Relaxed structures from a DFT study of these cases:
- (dimethylamino)dimethyl(octyl)silane adsorbed on methylated amorphous SiO2 (a model of SiOCH), with 2.8 Si-CH3 and 1.4 OH per nm²
- the reaction O-H* + SiMe2(nOct)(NMe2) → O-SiMe2(nOct)* + HNMe2 (SiMe2(nOct)(NMe2) = (dimethylamino)dimethyl(octyl)silane) on methylated amorphous SiO2 (a model of SiOCH), with 2.8 Si-CH3 and 1.4 OH per nm²

They can include metastable forms and reference structures, such as a clean host or a free molecule. Learned potentials proposed many of the starting structures, and made any amorphous part.

A slab (C20H69NO112Si59), relaxed in r2SCAN+rVV10 with the first 68 atoms held:
261
Lattice="16.9037 0 0 -0.0083 17.1644 0 0 0 35" pbc="T T F"
H 10.616 1.342 6
H 2.16 9.924 6
H 2.668 0.668 6.221
H 15.612 7.37 6.189
H 7.798 8.538 6.236
H 11.116 9.25 6.221
H 7.156 15.952 6.189
H 16.246 17.12 6.236
O 8.445 7.943 6.618
O 16.893 16.526 6.618
O 2.127 1.013 6.933
O 10.575 9.595 6.933
O 16.772 5.327 7.092
O 8.316 13.909 7.092
H 2.018 3.974 7.212
H 10.465 12.556 7.212
Si 10.798 1.414 7.449
Si 15.903 6.655 7.436
Si 2.342 9.997 7.449
Si 7.447 15.237 7.436
O 12.301 2.023 7.744
Si 9.534 8.569 7.654
O 3.845 10.606 7.744
Si 1.078 17.151 7.654
H 5.013 0.811 7.884
H 13.46 9.394 7.884
Si 1.007 4.649 8.027
Si 9.455 13.231 8.027
O 9.667 2.399 8.086
O 14.518 6.223 8.148
O 2.218 8.501 8.092
O 1.211 10.981 8.086
O 6.062 14.805 8.148
O 10.665 17.083 8.092
O 10.306 7.273 8.21
O 1.85 15.855 8.21
O 16.693 7.598 8.481
O 8.237 16.18 8.481
O 14.925 2.126 8.704
O 6.469 10.708 8.704
O 0.374 0.865 8.784
O 1.732 5.892 8.81
O 8.822 9.447 8.784
O 10.179 14.474 8.81
O 10.386 4.781 8.875
O 1.93 13.363 8.875
Si 13.327 1.973 9
O 0.263 3.551 8.951
Si 1.32 7.47 8.968
Si 4.871 10.555 9
O 8.71 12.133 8.951
Si 9.767 16.052 8.968
Si 16.445 2.143 9.301
Si 9.608 3.452 9.312
Si 10.824 6.255 9.346
Si 7.989 10.725 9.301
Si 1.152 12.034 9.312
Si 2.368 14.837 9.346
O 13.062 0.506 9.647
O 4.606 9.089 9.647
O 8.096 3.811 9.835
O 16.543 12.393 9.835
O 12.956 3.131 10.101
O 4.5 11.713 10.101
O 10.35 2.717 10.562
O 1.894 11.3 10.562
O 10.039 6.651 10.685
O 1.583 15.233 10.685
Si 5.174 0.871 9.33
Si 13.623 9.449 9.333
O 6.306 1.995 9.463
O 14.752 10.574 9.474
O 12.415 6.214 9.662
Si 14.005 6.523 9.671
O 3.96 14.796 9.661
Si 5.55 15.108 9.669
O 14.194 8.087 9.99
O 5.733 16.673 9.99
O 3.824 1.245 10.151
O 12.269 9.811 10.154
O 1.279 7.913 10.517
O 9.721 16.493 10.516
Si 7.001 2.899 10.575
Si 15.451 11.483 10.583
O 14.9 5.767 10.815
O 6.461 14.356 10.801
O 16.467 1.994 10.904
O 8.011 10.57 10.905
Si 13.211 0.096 11.211
Si 4.762 8.685 11.214
O 5.828 3.765 11.289
O 14.276 12.348 11.295
O 2.095 2.519 11.549
O 6.19 8.019 11.486
O 14.628 16.589 11.478
O 7.908 1.982 11.573
O 16.361 10.57 11.582
O 10.538 11.082 11.556
Si 3.27 1.402 11.667
Si 13.144 2.995 11.713
O 3.555 7.753 11.721
Si 11.721 9.975 11.671
Si 4.69 11.582 11.715
O 11.995 16.33 11.717
Si 9.466 2.35 11.913
Si 0.549 2.764 11.932
O 0.132 4.358 11.879
Si 1.016 10.942 11.92
Si 8.993 11.336 11.94
O 8.586 12.932 11.88
Si 15.479 4.875 12.044
Si 1.986 8.096 11.952
Si 7.032 13.465 12.034
Si 10.428 16.669 11.951
O 13.11 1.44 12.092
O 14.616 3.521 12.073
Si 10.069 7.349 12.136
O 4.664 10.027 12.097
O 6.163 12.116 12.056
Si 1.606 15.94 12.134
O 11.21 8.523 12.23
O 2.742 17.118 12.213
O 0.189 16.658 12.333
O 8.657 8.071 12.353
O 10.168 1.02 12.511
O 1.718 9.609 12.517
O 4.442 2.009 12.643
O 12.892 10.587 12.641
O 12.135 3.736 12.733
O 3.683 12.315 12.743
Si 5.177 3.469 12.751
Si 7.126 7.881 12.794
Si 13.621 12.052 12.757
Si 15.568 16.454 12.784
O 9.368 3.646 12.868
O 0.92 12.243 12.868
O 1.414 7.071 13.038
O 9.854 15.651 13.039
O 10.205 6.18 13.249
O 6.853 6.369 13.293
O 1.738 14.784 13.26
O 15.298 14.945 13.288
O 0.384 2.19 13.42
O 4.125 4.549 13.356
O 8.828 10.762 13.429
O 12.565 13.128 13.359
O 15.368 5.478 13.548
O 6.917 14.084 13.527
O 6.468 3.654 13.739
H 0.771 4.758 13.743
O 14.91 12.234 13.747
H 9.222 13.344 13.751
O 15.297 0.475 13.876
O 6.861 9.052 13.903
Si 9.676 4.81 13.954
Si 1.217 13.409 13.96
Si 6.839 5.137 14.349
Si 12.191 3.617 14.398
Si 3.743 12.242 14.41
Si 15.282 13.721 14.353
H 11.469 1.326 14.531
Si 16.177 1.707 14.495
Si 7.704 10.327 14.515
O 1.037 5.053 14.625
Si 1.634 6.578 14.576
O 9.463 13.65 14.635
Si 10.072 15.167 14.582
H 13.217 1.372 14.685
H 2.988 9.978 14.746
H 4.745 9.98 14.707
O 6.837 11.649 14.804
O 15.348 3.044 14.859
O 10.808 4.268 14.947
O 13.326 4.628 14.933
Si 14.945 4.633 14.918
Si 4.1 5.077 14.934
O 8.36 5.055 14.882
H 12.82 8.431 14.853
Si 6.486 13.246 14.899
O 4.867 13.28 14.917
O 16.801 13.634 14.883
Si 12.538 13.661 14.939
C 12.3 1.879 14.971
O 3.22 6.44 14.957
O 2.351 12.872 14.95
O 11.66 15.027 14.951
H 14.53 8.132 15.147
C 3.876 10.529 15.058
H 13.91 9.783 15.193
O 5.643 5.456 15.39
H 10.61 8.44 15.426
O 14.082 14.046 15.388
H 8.296 16.624 15.442
H 16.716 7.933 15.487
C 13.67 8.743 15.459
H 9.914 0.128 15.731
H 2.542 3.354 15.702
H 11.179 6.796 15.689
C 0.858 7.763 15.742
H 1.377 8.722 15.683
C 9.315 16.374 15.741
O 16.881 1.082 15.812
H 10.96 11.965 15.752
O 8.372 9.925 15.929
C 3.499 3.741 16.05
H 8.858 9.1 16.006
H 12.2 1.847 16.055
H 4.224 2.925 16.075
H 3.894 10.562 16.15
H 12.644 11.501 16.069
C 11.937 12.335 16.06
C 10.746 7.665 16.188
H 0.477 1.672 16.378
C 15.477 5.381 16.506
C 7.045 13.97 16.487
H 6.895 15.049 16.511
H 16.554 5.387 16.642
H 15.082 6.392 16.621
H 9.77 7.352 16.575
H 8.086 13.747 16.706
H 0.913 7.422 16.776
H 9.298 16.003 16.766
N 13.398 8.595 16.872
H 3.381 4.11 17.071
H 11.861 12.706 17.084
H 15.031 4.773 17.299
H 6.42 13.533 17.269
H 12.805 5.461 17.409
H 15.413 8.621 17.506
H 14.624 10.204 17.514
Si 11.854 8.249 17.58
H 13.185 3.005 17.727
H 11.108 5.273 17.736
C 14.46 9.131 17.698
H 10.818 10.513 17.735
H 13.344 0.469 17.863
H 11.448 2.891 17.925
H 13.369 15.062 17.919
H 11.601 0.423 18.028
H 11.617 15.063 18.098
C 12.069 5.48 18.22
C 11.093 9.728 18.439
C 12.388 2.998 18.483
C 12.535 0.474 18.604
C 12.56 15.11 18.652
C 12.034 6.873 18.85
H 14.23 9.006 18.758
H 10.189 9.434 18.979
C 12.373 4.345 19.192
H 11.78 10.163 19.171
H 12.623 14.221 19.282
C 12.566 1.784 19.384
H 12.952 7.043 19.427
C 12.636 16.391 19.471
H 11.214 6.936 19.575
H 13.339 4.523 19.682
H 13.511 1.863 19.934
H 11.621 4.335 19.99
H 13.578 16.419 20.03
H 11.772 1.775 20.141
H 11.836 16.401 20.219

A slab (C20H69NO112Si59), relaxed in r2SCAN+rVV10 with the first 68 atoms held:
261
Lattice="16.9037 0 0 -0.0083 17.1644 0 0 0 35" pbc="T T F"
H 10.616 1.342 6
H 2.16 9.924 6
H 2.668 0.668 6.221
H 15.612 7.37 6.189
H 7.798 8.538 6.236
H 11.116 9.25 6.221
H 7.156 15.952 6.189
H 16.246 17.12 6.236
O 8.445 7.943 6.618
O 16.893 16.526 6.618
O 2.127 1.013 6.933
O 10.575 9.595 6.933
O 16.772 5.327 7.092
O 8.316 13.909 7.092
H 2.018 3.974 7.212
H 10.465 12.556 7.212
Si 10.798 1.414 7.449
Si 15.903 6.655 7.436
Si 2.342 9.997 7.449
Si 7.447 15.237 7.436
O 12.301 2.023 7.744
Si 9.534 8.569 7.654
O 3.845 10.606 7.744
Si 1.078 17.151 7.654
H 5.013 0.811 7.884
H 13.46 9.394 7.884
Si 1.007 4.649 8.027
Si 9.455 13.231 8.027
O 9.667 2.399 8.086
O 14.518 6.223 8.148
O 2.218 8.501 8.092
O 1.211 10.981 8.086
O 6.062 14.805 8.148
O 10.665 17.083 8.092
O 10.306 7.273 8.21
O 1.85 15.855 8.21
O 16.693 7.598 8.481
O 8.237 16.18 8.481
O 14.925 2.126 8.704
O 6.469 10.708 8.704
O 0.374 0.865 8.784
O 1.732 5.892 8.81
O 8.822 9.447 8.784
O 10.179 14.474 8.81
O 10.386 4.781 8.875
O 1.93 13.363 8.875
Si 13.327 1.973 9
O 0.263 3.551 8.951
Si 1.32 7.47 8.968
Si 4.871 10.555 9
O 8.71 12.133 8.951
Si 9.767 16.052 8.968
Si 16.445 2.143 9.301
Si 9.608 3.452 9.312
Si 10.824 6.255 9.346
Si 7.989 10.725 9.301
Si 1.152 12.034 9.312
Si 2.368 14.837 9.346
O 13.062 0.506 9.647
O 4.606 9.089 9.647
O 8.096 3.811 9.835
O 16.543 12.393 9.835
O 12.956 3.131 10.101
O 4.5 11.713 10.101
O 10.35 2.717 10.562
O 1.894 11.3 10.562
O 10.039 6.651 10.685
O 1.583 15.233 10.685
Si 5.174 0.871 9.327
Si 13.627 9.451 9.332
O 6.308 1.994 9.458
O 14.76 10.571 9.471
O 12.415 6.213 9.662
Si 14.004 6.524 9.67
O 3.961 14.796 9.663
Si 5.551 15.11 9.669
O 14.195 8.087 9.99
O 5.73 16.676 9.99
O 3.823 1.249 10.143
O 12.279 9.82 10.158
O 1.281 7.914 10.517
O 9.719 16.501 10.512
Si 6.998 2.9 10.571
Si 15.451 11.482 10.583
O 14.893 5.765 10.817
O 6.474 14.367 10.795
O 16.465 1.996 10.903
O 8.012 10.573 10.906
Si 13.206 0.097 11.212
Si 4.764 8.698 11.221
O 5.819 3.769 11.274
O 14.271 12.341 11.293
O 2.093 2.526 11.533
O 6.192 8.044 11.523
O 10.538 11.082 11.549
O 14.627 16.598 11.476
O 7.903 1.985 11.573
O 16.361 10.573 11.585
Si 3.266 1.406 11.658
Si 13.144 2.992 11.715
O 3.557 7.761 11.723
Si 11.72 9.978 11.672
Si 4.691 11.594 11.715
O 11.993 16.327 11.717
Si 9.464 2.344 11.908
Si 0.55 2.772 11.921
O 0.129 4.366 11.874
Si 1.017 10.944 11.921
Si 8.994 11.334 11.947
O 8.59 12.933 11.887
Si 10.424 16.669 11.947
Si 15.474 4.873 12.042
Si 1.988 8.098 11.952
O 6.163 12.132 12.037
Si 7.038 13.474 12.029
O 13.099 1.438 12.098
O 14.619 3.514 12.07
Si 10.066 7.353 12.134
O 4.654 10.04 12.102
Si 1.606 15.945 12.13
O 11.213 8.521 12.221
O 2.741 17.124 12.208
O 0.192 16.671 12.322
O 8.661 8.082 12.353
O 10.166 1.018 12.513
O 1.716 9.61 12.52
O 4.432 2.017 12.636
Si 5.163 3.479 12.735
O 12.147 3.736 12.748
O 12.884 10.591 12.655
O 3.686 12.331 12.743
Si 7.136 7.908 12.829
Si 13.615 12.056 12.757
Si 15.573 16.46 12.776
O 9.379 3.641 12.862
O 0.921 12.247 12.867
O 1.417 7.068 13.034
O 9.837 15.647 13.023
O 4.113 4.563 13.34
O 10.192 6.183 13.252
O 6.865 6.389 13.317
O 12.56 13.14 13.349
O 1.731 14.793 13.26
O 15.311 14.947 13.27
O 0.39 2.202 13.41
O 8.85 10.767 13.44
O 15.356 5.469 13.549
O 6.917 14.105 13.519
O 6.45 3.659 13.724
H 0.767 4.758 13.738
H 9.237 13.323 13.749
O 14.901 12.241 13.751
O 15.306 0.475 13.876
Si 9.671 4.805 13.948
O 6.905 9.063 13.955
Si 1.216 13.415 13.959
Si 6.828 5.135 14.343
Si 15.282 13.73 14.344
Si 12.189 3.625 14.411
Si 3.747 12.263 14.411
Si 16.193 1.706 14.488
H 11.463 1.33 14.569
O 1.014 5.058 14.624
Si 1.619 6.58 14.575
Si 7.74 10.359 14.561
O 9.484 13.641 14.628
Si 10.06 15.169 14.566
H 3 9.996 14.749
H 4.759 10.008 14.716
O 6.801 11.662 14.731
H 13.203 1.381 14.81
O 15.355 3.034 14.865
O 10.807 4.285 14.949
Si 14.952 4.622 14.922
O 8.346 5.006 14.872
Si 4.087 5.073 14.925
H 11.12 8.902 14.932
O 4.859 13.315 14.916
Si 6.479 13.253 14.882
O 16.797 13.639 14.882
Si 12.535 13.697 14.919
O 11.654 15.061 14.926
C 12.272 1.899 15.028
O 13.332 4.62 14.963
O 3.201 6.433 14.969
O 2.348 12.882 14.95
C 3.885 10.551 15.062
H 9.171 7.436 15.315
O 5.629 5.447 15.386
H 16.704 7.973 15.431
O 14.079 14.076 15.368
H 8.252 16.577 15.429
H 9.847 0.14 15.692
H 2.531 3.333 15.658
C 0.832 7.776 15.724
H 1.378 8.722 15.685
C 9.281 16.366 15.721
O 0.026 1.079 15.786
H 11.011 11.943 15.763
H 12.046 7.709 15.858
C 11.436 8.619 15.943
H 4.212 2.902 16.032
C 3.485 3.718 16.018
O 8.377 10.077 15.989
H 12.116 1.906 16.11
H 12.72 11.619 16.146
C 11.952 12.394 16.076
H 3.899 10.586 16.154
C 9.495 7.264 16.345
H 12.06 9.424 16.333
H 9.146 9.488 16.284
H 0.515 1.674 16.357
H 10.075 6.336 16.365
C 15.488 5.376 16.506
C 7.058 13.938 16.482
H 14.764 16.676 16.468
H 15.205 6.428 16.565
H 6.875 15.01 16.554
H 16.554 5.284 16.69
H 8.108 13.735 16.672
H 0.844 7.432 16.759
N 10.267 8.418 16.801
H 9.286 16.007 16.751
H 3.36 4.07 17.044
H 8.599 7.133 16.951
H 11.819 12.811 17.077
H 13.106 16.7 17.061
H 14.153 1.817 17.215
H 14.948 4.847 17.296
H 6.461 13.451 17.257
C 14.151 16.835 17.355
H 11.977 5.955 17.624
H 12.984 3.642 17.871
C 14.387 1.048 17.959
H 14.397 16.046 18.07
H 15.45 1.175 18.194
H 11.895 10.684 18.442
Si 10.521 8.604 18.539
H 10.168 11.05 18.461
C 11.816 6.036 18.706
H 12.879 7.917 18.805
C 12.73 3.677 18.938
H 10.801 5.656 18.882
H 8.08 8.692 18.921
C 10.936 10.39 18.871
H 12.524 1.007 19.043
H 11.692 3.327 19.009
C 11.919 7.502 19.137
C 13.571 1.285 19.226
H 13.821 5.506 19.283
H 8.698 7.091 19.347
C 12.803 5.12 19.42
C 8.917 8.16 19.38
C 13.622 2.726 19.729
H 14.659 3.086 19.699
H 10.994 10.565 19.948
H 13.931 0.603 20.004
H 11.941 7.564 20.234
H 8.961 8.455 20.431
H 12.61 5.155 20.499
H 13.32 2.765 20.781

A slab (C20H69NO112Si59), relaxed in r2SCAN+rVV10 with the first 68 atoms held:
261
Lattice="16.9037 0 0 -0.0083 17.1644 0 0 0 35" pbc="T T F"
H 10.616 1.342 6
H 2.16 9.924 6
H 2.668 0.668 6.221
H 15.612 7.37 6.189
H 7.798 8.538 6.236
H 11.116 9.25 6.221
H 7.156 15.952 6.189
H 16.246 17.12 6.236
O 8.445 7.943 6.618
O 16.893 16.526 6.618
O 2.127 1.013 6.933
O 10.575 9.595 6.933
O 16.772 5.327 7.092
O 8.316 13.909 7.092
H 2.018 3.974 7.212
H 10.465 12.556 7.212
Si 10.798 1.414 7.449
Si 15.903 6.655 7.436
Si 2.342 9.997 7.449
Si 7.447 15.237 7.436
O 12.301 2.023 7.744
Si 9.534 8.569 7.654
O 3.845 10.606 7.744
Si 1.078 17.151 7.654
H 5.013 0.811 7.884
H 13.46 9.394 7.884
Si 1.007 4.649 8.027
Si 9.455 13.231 8.027
O 9.667 2.399 8.086
O 14.518 6.223 8.148
O 2.218 8.501 8.092
O 1.211 10.981 8.086
O 6.062 14.805 8.148
O 10.665 17.083 8.092
O 10.306 7.273 8.21
O 1.85 15.855 8.21
O 16.693 7.598 8.481
O 8.237 16.18 8.481
O 14.925 2.126 8.704
O 6.469 10.708 8.704
O 0.374 0.865 8.784
O 1.732 5.892 8.81
O 8.822 9.447 8.784
O 10.179 14.474 8.81
O 10.386 4.781 8.875
O 1.93 13.363 8.875
Si 13.327 1.973 9
O 0.263 3.551 8.951
Si 1.32 7.47 8.968
Si 4.871 10.555 9
O 8.71 12.133 8.951
Si 9.767 16.052 8.968
Si 16.445 2.143 9.301
Si 9.608 3.452 9.312
Si 10.824 6.255 9.346
Si 7.989 10.725 9.301
Si 1.152 12.034 9.312
Si 2.368 14.837 9.346
O 13.062 0.506 9.647
O 4.606 9.089 9.647
O 8.096 3.811 9.835
O 16.543 12.393 9.835
O 12.956 3.131 10.101
O 4.5 11.713 10.101
O 10.35 2.717 10.562
O 1.894 11.3 10.562
O 10.039 6.651 10.685
O 1.583 15.233 10.685
Si 5.176 0.87 9.332
Si 13.628 9.45 9.33
O 6.308 1.993 9.472
O 14.764 10.57 9.463
O 12.416 6.212 9.663
Si 14.006 6.523 9.671
O 3.959 14.796 9.662
Si 5.549 15.107 9.67
O 14.191 8.087 9.991
O 5.735 16.671 9.99
O 3.825 1.241 10.154
O 12.281 9.83 10.151
O 1.278 7.917 10.515
O 9.722 16.501 10.514
Si 7.001 2.903 10.582
Si 15.453 11.476 10.578
O 14.91 5.771 10.812
O 6.448 14.352 10.811
O 16.466 1.987 10.903
O 8.012 10.574 10.904
Si 13.209 0.1 11.212
Si 4.758 8.683 11.214
O 5.827 3.768 11.293
O 14.276 12.337 11.29
O 6.189 8.025 11.488
O 10.543 11.1 11.538
O 14.627 16.589 11.476
O 7.911 1.992 11.583
O 2.093 2.513 11.552
O 16.361 10.564 11.579
Si 3.273 1.404 11.671
Si 13.145 2.997 11.716
O 3.553 7.749 11.717
Si 11.719 9.986 11.664
Si 4.688 11.578 11.715
O 11.994 16.333 11.72
Si 9.471 2.358 11.919
Si 0.546 2.753 11.936
O 0.135 4.348 11.882
Si 1.015 10.936 11.916
Si 8.999 11.348 11.927
O 8.58 12.941 11.874
Si 15.484 4.877 12.042
Si 1.984 8.092 11.952
Si 7.023 13.46 12.041
Si 10.426 16.678 11.95
O 13.115 1.441 12.098
O 14.619 3.526 12.058
Si 10.066 7.36 12.13
O 4.654 10.024 12.099
O 6.161 12.106 12.064
Si 1.609 15.942 12.131
O 11.204 8.534 12.208
O 2.743 17.118 12.218
O 8.655 8.086 12.34
O 0.188 16.651 12.332
O 10.173 1.028 12.517
O 1.719 9.608 12.517
O 4.444 2.012 12.645
O 12.144 3.733 12.749
O 12.882 10.591 12.651
O 3.68 12.312 12.742
Si 5.174 3.476 12.758
Si 7.128 7.889 12.794
Si 13.619 12.051 12.751
Si 15.565 16.445 12.778
O 9.38 3.655 12.874
O 0.911 12.244 12.859
O 1.41 7.068 13.032
O 9.844 15.655 13.029
O 10.193 6.199 13.251
O 6.858 6.378 13.293
O 12.571 13.144 13.336
O 1.738 14.789 13.263
O 15.295 14.933 13.276
O 0.378 2.163 13.418
O 4.118 4.551 13.363
O 8.845 10.775 13.417
O 15.374 5.481 13.543
O 6.91 14.062 13.542
O 6.467 3.665 13.743
H 0.789 4.75 13.713
O 14.904 12.226 13.748
H 9.212 13.349 13.74
O 15.308 0.442 13.897
O 6.874 9.063 13.902
Si 1.215 13.408 13.947
Si 9.675 4.827 13.957
Si 15.274 13.713 14.347
Si 12.201 3.655 14.416
Si 6.834 5.149 14.353
Si 3.738 12.221 14.408
Si 16.168 1.708 14.503
Si 7.743 10.319 14.515
O 1.039 5.039 14.601
Si 1.618 6.569 14.573
O 9.456 13.654 14.624
Si 10.059 15.173 14.572
H 11.435 1.385 14.712
H 13.192 1.394 14.735
H 2.993 9.939 14.69
O 15.308 3.03 14.809
H 4.75 9.975 14.761
O 6.868 11.628 14.844
Si 14.958 4.629 14.914
O 13.337 4.671 14.937
Si 4.089 5.082 14.945
O 8.357 5.064 14.884
O 2.347 12.87 14.938
O 4.87 13.239 14.931
Si 6.49 13.222 14.916
O 16.798 13.642 14.877
Si 12.527 13.671 14.917
O 11.65 15.037 14.939
O 10.815 4.309 14.952
O 3.203 6.444 14.962
C 12.309 1.938 15.058
H 12.082 7.346 15.087
C 3.85 10.508 15.055
H 11.357 8.952 15.19
O 5.635 5.474 15.386
H 16.675 7.926 15.422
O 14.073 14.043 15.38
H 8.253 16.576 15.437
H 9.844 0.149 15.692
C 0.806 7.751 15.719
C 11.528 8.022 15.743
H 1.329 8.71 15.685
H 10.906 12.013 15.723
C 9.284 16.371 15.726
H 2.534 3.363 15.778
O 16.869 1.26 15.891
H 10.56 7.548 15.938
H 9.124 9.186 15.88
H 14.041 9.647 15.922
O 8.47 9.889 15.893
H 0.197 0.34 16.019
H 12.582 11.476 15.958
C 11.906 12.334 16.012
H 4.23 2.931 16.074
C 3.508 3.752 16.073
H 3.799 10.542 16.147
H 12.289 1.966 16.15
C 15.536 5.304 16.513
H 15.957 11.118 16.454
C 7.03 13.968 16.5
H 6.811 15.036 16.535
H 15.262 6.35 16.638
H 16.602 5.168 16.671
H 8.085 13.81 16.706
H 0.818 7.405 16.753
H 9.296 16.018 16.758
H 14.871 8.508 16.938
C 14.082 9.27 16.953
H 1.013 12.585 16.999
H 2.611 14.513 17.039
H 3.436 4.124 17.097
H 11.878 12.664 17.052
H 11.347 5.726 17.178
H 14.994 4.745 17.281
Si 12.459 8.383 17.328
H 6.445 13.488 17.287
C 15.882 10.979 17.541
H 0.236 14.836 17.736
H 16.653 10.241 17.8
H 13.768 11.218 17.838
H 15.496 13.065 17.824
H 1.887 16.82 17.788
H 11.065 10.373 17.914
C 14.507 10.412 17.881
C 0.715 12.769 18.035
H 12.499 4.808 18.14
C 11.942 5.753 18.09
N 12.863 6.872 18.075
C 2.355 14.717 18.084
C 16.179 12.307 18.228
H 3.578 16.515 18.178
C 0.93 14.244 18.348
C 11.364 9.45 18.416
C 2.556 16.195 18.388
H 10.45 8.913 18.683
H 1.382 12.159 18.657
H 3.05 14.12 18.686
H 14.509 10.077 18.926
H 11.259 5.773 18.954
C 13.72 6.886 19.243
H 14.442 7.703 19.183
H 14.288 5.95 19.314
H 11.866 9.728 19.346
H 15.949 12.232 19.298
H 0.662 14.449 19.392
H 2.346 16.415 19.437
H 13.158 7 20.184

A slab (C8H40O112Si58), relaxed in r2SCAN+rVV10 with the first 68 atoms held:
218
Lattice="16.9037 0 0 -0.0083 17.1644 0 0 0 35" pbc="T T F"
H 10.616 1.342 6
H 2.16 9.924 6
H 2.668 0.668 6.221
H 15.612 7.37 6.189
H 7.798 8.538 6.236
H 11.116 9.25 6.221
H 7.156 15.952 6.189
H 16.246 17.12 6.236
O 8.445 7.943 6.618
O 16.893 16.526 6.618
O 2.127 1.013 6.933
O 10.575 9.595 6.933
O 16.772 5.327 7.092
O 8.316 13.909 7.092
H 2.018 3.974 7.212
H 10.465 12.556 7.212
Si 10.798 1.414 7.449
Si 15.903 6.655 7.436
Si 2.342 9.997 7.449
Si 7.447 15.237 7.436
O 12.301 2.023 7.744
Si 9.534 8.569 7.654
O 3.845 10.606 7.744
Si 1.078 17.151 7.654
H 5.013 0.811 7.884
H 13.46 9.394 7.884
Si 1.007 4.649 8.027
Si 9.455 13.231 8.027
O 9.667 2.399 8.086
O 14.518 6.223 8.148
O 2.218 8.501 8.092
O 1.211 10.981 8.086
O 6.062 14.805 8.148
O 10.665 17.083 8.092
O 10.306 7.273 8.21
O 1.85 15.855 8.21
O 16.693 7.598 8.481
O 8.237 16.18 8.481
O 14.925 2.126 8.704
O 6.469 10.708 8.704
O 0.374 0.865 8.784
O 1.732 5.892 8.81
O 8.822 9.447 8.784
O 10.179 14.474 8.81
O 10.386 4.781 8.875
O 1.93 13.363 8.875
Si 13.327 1.973 9
O 0.263 3.551 8.951
Si 1.32 7.47 8.968
Si 4.871 10.555 9
O 8.71 12.133 8.951
Si 9.767 16.052 8.968
Si 16.445 2.143 9.301
Si 9.608 3.452 9.312
Si 10.824 6.255 9.346
Si 7.989 10.725 9.301
Si 1.152 12.034 9.312
Si 2.368 14.837 9.346
O 13.062 0.506 9.647
O 4.606 9.089 9.647
O 8.096 3.811 9.835
O 16.543 12.393 9.835
O 12.956 3.131 10.101
O 4.5 11.713 10.101
O 10.35 2.717 10.562
O 1.894 11.3 10.562
O 10.039 6.651 10.685
O 1.583 15.233 10.685
Si 5.176 0.87 9.331
Si 13.624 9.451 9.331
O 6.308 1.993 9.471
O 14.757 10.573 9.47
O 12.416 6.213 9.662
Si 14.006 6.524 9.67
O 3.96 14.795 9.662
Si 5.549 15.107 9.67
O 14.191 8.088 9.991
O 5.735 16.671 9.99
O 3.825 1.241 10.151
O 12.274 9.824 10.151
O 1.278 7.917 10.516
O 9.724 16.497 10.516
Si 7.003 2.901 10.582
Si 15.451 11.482 10.581
O 14.908 5.769 10.809
O 6.454 14.353 10.807
O 16.466 1.989 10.903
O 8.01 10.571 10.904
Si 13.212 0.099 11.211
Si 4.757 8.683 11.212
O 5.828 3.767 11.294
O 14.275 12.347 11.293
O 2.094 2.514 11.548
O 6.186 8.014 11.477
O 14.631 16.593 11.472
O 7.912 1.99 11.582
O 16.36 10.572 11.583
O 10.541 11.093 11.55
Si 3.273 1.402 11.668
Si 13.145 2.995 11.715
O 3.551 7.753 11.72
Si 11.721 9.982 11.668
Si 4.689 11.579 11.715
O 11.998 16.332 11.72
Si 9.471 2.357 11.918
Si 0.548 2.758 11.932
O 0.135 4.352 11.875
Si 1.016 10.941 11.919
Si 8.995 11.34 11.934
O 8.583 12.935 11.877
Si 15.485 4.877 12.039
Si 1.982 8.095 11.952
Si 7.029 13.462 12.037
Si 10.429 16.675 11.952
O 13.117 1.44 12.097
O 14.617 3.526 12.064
Si 10.068 7.358 12.132
O 4.663 10.024 12.097
O 6.16 12.112 12.063
Si 1.611 15.942 12.131
O 11.206 8.531 12.215
O 2.746 17.117 12.217
O 8.653 8.078 12.336
O 0.194 16.659 12.333
O 10.173 1.026 12.517
O 1.718 9.611 12.518
O 4.444 2.008 12.643
O 12.891 10.59 12.644
O 12.137 3.727 12.743
O 3.68 12.311 12.743
Si 5.174 3.471 12.756
Si 7.125 7.875 12.78
Si 13.621 12.052 12.756
Si 15.569 16.454 12.776
O 9.377 3.66 12.867
O 0.918 12.246 12.866
O 1.407 7.071 13.035
O 9.855 15.65 13.034
O 10.198 6.204 13.263
O 6.861 6.362 13.277
O 1.741 14.79 13.265
O 15.303 14.943 13.275
O 0.383 2.177 13.417
O 4.12 4.548 13.36
O 8.829 10.762 13.42
O 12.567 13.13 13.359
O 15.377 5.482 13.539
O 6.919 14.073 13.535
O 6.465 3.654 13.745
H 0.783 4.752 13.74
O 14.912 12.235 13.745
H 9.228 13.334 13.739
O 15.31 0.458 13.889
O 6.859 9.042 13.895
Si 9.678 4.824 13.957
Si 1.219 13.41 13.957
Si 6.836 5.14 14.345
Si 15.281 13.722 14.345
Si 12.198 3.643 14.41
Si 3.741 12.231 14.41
Si 16.176 1.715 14.503
Si 7.714 10.308 14.505
O 1.029 5.056 14.623
Si 1.623 6.579 14.575
O 9.473 13.637 14.623
Si 10.068 15.16 14.575
H 11.446 1.367 14.701
H 13.203 1.388 14.725
H 2.992 9.956 14.717
H 4.749 9.977 14.721
O 15.332 3.043 14.836
O 6.864 11.635 14.824
O 10.812 4.291 14.949
Si 14.956 4.637 14.911
O 13.336 4.657 14.926
Si 4.093 5.084 14.94
O 8.357 5.061 14.881
O 2.352 12.874 14.949
Si 6.494 13.23 14.906
O 4.874 13.253 14.922
O 16.803 13.65 14.881
Si 12.538 13.663 14.939
C 12.316 1.926 15.049
O 3.21 6.448 14.952
O 11.655 15.025 14.956
C 3.866 10.516 15.053
O 5.64 5.477 15.379
H 16.713 7.977 15.437
O 14.085 14.055 15.38
H 8.255 16.564 15.43
H 9.846 0.134 15.694
C 0.839 7.772 15.73
H 1.39 8.715 15.702
C 9.284 16.357 15.726
H 2.537 3.371 15.782
H 10.981 11.947 15.769
O 16.886 1.243 15.878
O 8.41 9.864 15.897
H 0.18 0.314 15.998
H 8.687 8.954 16.007
H 12.295 1.951 16.141
H 4.232 2.94 16.08
C 3.511 3.761 16.075
H 3.858 10.545 16.145
H 12.676 11.512 16.068
C 11.955 12.333 16.066
C 15.5 5.373 16.497
H 15.279 6.439 16.541
C 7.041 13.96 16.495
H 6.817 15.025 16.544
H 16.556 5.215 16.698
H 8.097 13.803 16.692
H 0.846 7.416 16.761
H 9.29 16.006 16.758
H 3.44 4.139 17.097
H 11.881 12.704 17.091
H 14.918 4.885 17.283
H 6.462 13.466 17.279
